Relaxed surfaces of Ta5SnGa2 (Fmmm)

Miller indices refer to the conventional cell with roughly a = 14.6 Å, b = 14.6 Å, c = 5.2 Å. A slab's termination, or an adsorbate's site, needn't be the most stable one. Unless it was free, the lattice is the bulk crystal's, which may come from another functional.

A (100) slab (16 Ga, 8 Sn and 40 Ta atoms), relaxed in r2SCAN:
64
Lattice="5.1505 0 0 0 14.5638 0 0 0 29.7063" pbc="T T F"
Ga 1.288 3.641 7.591
Ga 3.863 3.641 7.591
Sn 2.575 7.439 8.285
Sn 0 14.407 8.285
Ta 2.575 1.412 8.679
Ta 0 5.87 8.679
Ta 0 8.95 8.8
Ta 2.575 12.895 8.8
Ta 0 2.459 9.704
Ta 2.575 4.823 9.704
Ta 2.575 9.999 9.767
Ta 0 11.847 9.767
Ta 1.271 7.293 11.035
Ta 3.88 7.293 11.035
Ta 1.304 14.553 11.035
Ta 3.846 14.553 11.035
Ga 2.575 2.426 11.117
Ga 0 4.856 11.117
Ga 0 9.667 11.278
Ga 2.575 12.178 11.278
Ta 0 2.65 12.618
Ta 2.575 4.632 12.618
Ta 2.575 9.969 12.723
Ta 0 11.877 12.723
Sn 2.575 7.298 13.587
Sn 0 14.548 13.587
Ta 2.575 1.51 13.669
Ta 0 5.772 13.669
Ta 0 8.812 13.763
Ta 2.575 13.034 13.763
Ga 1.288 3.641 14.789
Ga 3.863 3.641 14.789
Ga 1.288 10.923 14.917
Ga 3.863 10.923 14.917
Ta 0 1.53 15.943
Ta 2.575 5.752 15.943
Ta 2.575 8.792 16.037
Ta 0 13.054 16.037
Sn 2.575 0.016 16.12
Sn 0 7.266 16.12
Ta 2.575 2.687 16.984
Ta 0 4.595 16.984
Ta 0 9.932 17.089
Ta 2.575 11.914 17.089
Ga 0 2.385 18.429
Ga 2.575 4.896 18.429
Ga 2.575 9.708 18.589
Ga 0 12.138 18.589
Ta 1.271 0.011 18.671
Ta 3.88 0.011 18.671
Ta 1.304 7.271 18.671
Ta 3.846 7.271 18.671
Ta 2.575 2.717 19.939
Ta 0 4.565 19.939
Ta 0 9.741 20.002
Ta 2.575 12.105 20.002
Ta 0 1.668 20.906
Ta 2.575 5.614 20.906
Ta 2.575 8.694 21.027
Ta 0 13.151 21.027
Sn 2.575 0.157 21.421
Sn 0 7.125 21.421
Ga 1.288 10.923 22.115
Ga 3.863 10.923 22.115

A (100) slab (8 Ga, 4 Sn and 20 Ta atoms), relaxed in r2SCAN with the first 12 atoms held:
32
Lattice="5.1505 0 0 2.5752 7.2819 0 0 0 28.5216" pbc="T T F"
Ta 5.15 2.653 12.647
Ta 2.575 4.629 12.647
Sn 0 0 13.665
Ta 2.575 1.54 13.668
Ta 5.15 5.742 13.668
Ga 1.288 3.641 14.853
Ga 3.863 3.641 14.853
Sn 2.575 0 16.041
Ta 5.15 1.54 16.038
Ta 2.575 5.742 16.038
Ta 2.575 2.653 17.059
Ta 5.15 4.629 17.059
Ga 1.288 3.641 7.534
Ga 3.863 3.641 7.534
Sn 0 0 8.301
Ta 2.575 1.478 8.708
Ta 5.15 5.804 8.708
Ta 5.15 2.587 9.719
Ta 2.575 4.694 9.719
Ta 1.298 0 11.077
Ta 3.852 0 11.077
Ga 2.575 2.41 11.159
Ga 5.15 4.872 11.159
Ga 5.15 2.41 18.51
Ga 2.575 4.871 18.51
Ta 1.265 0 18.647
Ta 3.886 0 18.647
Ta 2.575 2.666 20.016
Ta 5.15 4.616 20.016
Ta 5.15 1.557 20.935
Ta 2.575 5.725 20.935
Sn 2.575 0 21.403

A (111) slab (12 Ga, 6 Sn and 30 Ta atoms), relaxed in r2SCAN:
48
Lattice="7.7238 0 0 0.8586 7.7911 0 0 0 27.9934" pbc="T T F"
Sn 7.707 2.432 7.74
Ga 3.824 3.544 8.039
Ta 3.404 6.17 8.017
Ta 0.827 7.447 8.224
Ta 6.237 4.875 8.347
Ga 5.679 7.485 8.311
Ta 2.469 1.136 8.612
Ta 1.419 4.546 9.127
Ta 5.385 1.922 9.558
Ta 4.417 5.128 10.409
Ga 2.251 6.724 10.415
Ta 7.314 6.656 10.379
Ta 0.604 1.476 10.6
Ga 3.016 2.871 10.574
Sn 6.893 3.874 10.998
Ta 3.553 0.243 11.173
Ta 1.627 4.572 12.207
Sn 6.022 0.905 12.365
Ga 2.137 1.974 12.811
Ta 4.56 3.285 12.819
Ta 6.466 5.956 12.871
Ta 1.618 7.438 13.042
Ga 3.785 5.822 13.167
Ta 7.428 2.93 13.754
Ta 3.726 0.322 14.239
Ga 8.228 5.221 14.827
Ta 2.671 3.605 14.951
Ta 5.548 5.087 15.122
Ga 1.294 1.277 15.183
Ta 7.453 7.757 15.175
Sn 5.133 2.347 15.628
Ta 2.662 6.471 15.787
Ta 7.602 3.009 16.821
Sn 5.12 7.169 16.995
Ga 0.414 0.381 17.42
Ta 2.826 1.776 17.394
Ga 2.039 4.319 17.579
Ta 4.7 4.386 17.614
Ta 7.596 5.915 17.585
Ta 5.77 1.33 18.435
Ta 2.871 6.496 18.867
Ta 0.962 2.115 19.382
Ta 5.776 6.168 19.647
Ga 6.334 3.558 19.682
Ta 3.463 3.596 19.77
Ta 0.885 4.873 19.976
Ga 8.189 7.499 19.954
Sn 3.448 0.819 20.253

A (001) slab (16 Ga, 8 Sn and 40 Ta atoms), relaxed in r2SCAN:
64
Lattice="10.3842 0 0 0.1715 10.3828 0 0 0 25.2009" pbc="T T F"
Ta 0 0 7.516
Ga 0.086 5.191 7.568
Sn 3.549 3.405 8.449
Sn 7.007 6.978 8.449
Ga 8.702 1.774 8.625
Ga 1.854 8.609 8.625
Ta 2.68 0.67 8.85
Ta 0.751 2.832 8.828
Ta 9.805 7.551 8.828
Ta 7.875 9.712 8.85
Ta 6.125 2.325 9.045
Ta 8.191 4.404 8.983
Ta 2.365 5.978 8.983
Ta 4.43 8.058 9.045
Ga 5.192 0 9.757
Ta 5.278 5.191 9.831
Ta 0 0 9.996
Ga 0.086 5.191 10.091
Ta 7.426 0.824 11.266
Ta 4.589 2.297 11.293
Ta 9.584 2.931 11.279
Ta 2.404 4.498 11.289
Ta 8.152 5.885 11.289
Ta 0.972 7.452 11.279
Ta 5.967 8.086 11.293
Ta 3.13 9.558 11.266
Sn 1.782 1.763 11.382
Ga 6.971 3.5 11.416
Ga 3.584 6.882 11.416
Sn 8.773 8.62 11.382
Ta 5.278 5.191 12.497
Ga 5.192 0 12.569
Ga 0.086 5.191 12.632
Ta 0 0 12.704
Ga 8.691 1.691 13.785
Sn 3.495 3.428 13.819
Sn 7.06 6.955 13.819
Ga 1.865 8.692 13.785
Ta 2.874 0.693 13.912
Ta 6.079 2.26 13.922
Ta 0.689 2.895 13.908
Ta 8.236 4.367 13.935
Ta 2.319 6.016 13.935
Ta 9.867 7.488 13.908
Ta 4.477 8.122 13.922
Ta 7.682 9.69 13.912
Ga 5.192 0 15.11
Ta 5.278 5.191 15.205
Ta 0 0 15.37
Ga 0.086 5.191 15.444
Ta 7.471 0.787 16.218
Ta 9.537 2.866 16.156
Ta 1.019 7.516 16.156
Ta 3.084 9.596 16.218
Ta 4.527 2.359 16.372
Ta 2.598 4.521 16.351
Ta 7.958 5.862 16.351
Ta 6.029 8.024 16.372
Ga 6.96 3.417 16.576
Ga 3.595 6.965 16.576
Sn 1.729 1.787 16.752
Sn 8.827 8.596 16.752
Ga 5.192 0 17.633
Ta 5.278 5.191 17.685

A (110) slab (8 Ga, 4 Sn and 20 Ta atoms), relaxed in r2SCAN:
32
Lattice="5.1505 0 0 0 10.3842 0 0 0 25.9713" pbc="T T F"
Ta 0 9.416 7.841
Ta 2.575 0.539 7.854
Sn 0 1.894 8.446
Ga 2.575 8.333 8.588
Ta 0 7.449 9.684
Ta 2.575 2.536 9.791
Ga 1.293 4.994 10.102
Ga 3.857 4.994 10.102
Ta 1.3 10.222 10.331
Ta 3.85 10.222 10.331
Ta 2.575 7.291 11.075
Ta 0 2.77 11.234
Ga 2.575 1.416 12.161
Sn 0 8.522 12.223
Ta 2.575 4.105 12.478
Ta 0 5.683 12.506
Ta 0 0.658 13.493
Ta 2.575 9.465 13.465
Sn 2.575 6.625 13.748
Ga 0 3.348 13.81
Ta 2.575 1.994 14.738
Ta 0 7.857 14.897
Ta 1.275 4.925 15.64
Ta 3.876 4.925 15.64
Ga 1.282 10.154 15.869
Ga 3.869 10.154 15.869
Ta 0 2.228 16.18
Ta 2.575 7.699 16.287
Ga 0 6.815 17.384
Sn 2.575 2.869 17.525
Ta 0 4.225 18.117
Ta 2.575 5.732 18.13
